Computed properties of CaMgSnPBr3 (Pmmm)

This crystal was derived from Mg2SnPBr3 (P4/mmm; itself a randomly generated crystal) by replacing 50% of the Mg by Ca in an ordered pattern.

How was it computed?
Structure relaxed by r2SCAN in the program VASP. Relaxed separately: PBEsol (VASP) and the machine-learned potential MACE-MPA-0.

Computing times, on virtual CPUs of a shared Intel Xeon server
Method | k-points | One run
r2SCAN (VASP) | 7×7×7 | 4.4 min on 1 CPU
PBEsol (VASP) | 7×7×7 | 2.4 min on 1 CPU
SCAN (VASP) | 7×7×7 | 4.3 min on 2 CPUs
MACE-MPA-0 | n/a | under 1 s on 1 CPU
One run is the wall time to compute the 7-atom cell from scratch, at fixed geometry with those k-points, plus any analysis of its bands, orbitals and charges, which differs between methods.

A machine-learned potential finds that this structure, once disturbed, distorts and gains at least 25 meV per atom. The formation energy's elemental references include the Br2 molecule and orthorhombic P. The density of states is a broadened average over interpolated bands, and can be 20% or more from the value at the Fermi level itself. The k-mesh alone can make changes of about 3% in the density of states, so its trend here is hardly resolved.

Where are the atoms?
{"space_group": "Pmmm (No. 47)", "abc_angstrom": [5.692, 5.784, 5.898], "angles": [90, 90, 90], "sites": [["Ca", "1b", 0.5, 0, 0], ["Mg", "1c", 0, 0, 0.5], ["P", "1d", 0.5, 0, 0.5], ["Br", "1a", 0, 0, 0], ["Br", "1g", 0, 0.5, 0.5], ["Br", "1f", 0.5, 0.5, 0], ["Sn", "1h", 0.5, 0.5, 0.5]]}

What is known of its stability?
At 0 K, r2SCAN finds it unstable, with imaginary vibration at the zone centre (down to 135i cm⁻¹).

What does the calculation predict?
Property | Method and value
Formation energy (eV/atom) | r2SCAN gives −1.246, PBEsol gives −1.144, MACE-MPA-0 gives −1.139
Volume per atom (Å³) | r2SCAN gives 27.74, PBEsol gives 26.97, MACE-MPA-0 gives 28.41
Bulk modulus (GPa) | MACE-MPA-0 gives 34
Density of states within 0.4 eV of E_F (states/eV per atom) | r2SCAN gives 0.09, PBEsol gives 0.12

It has no band gap in r2SCAN.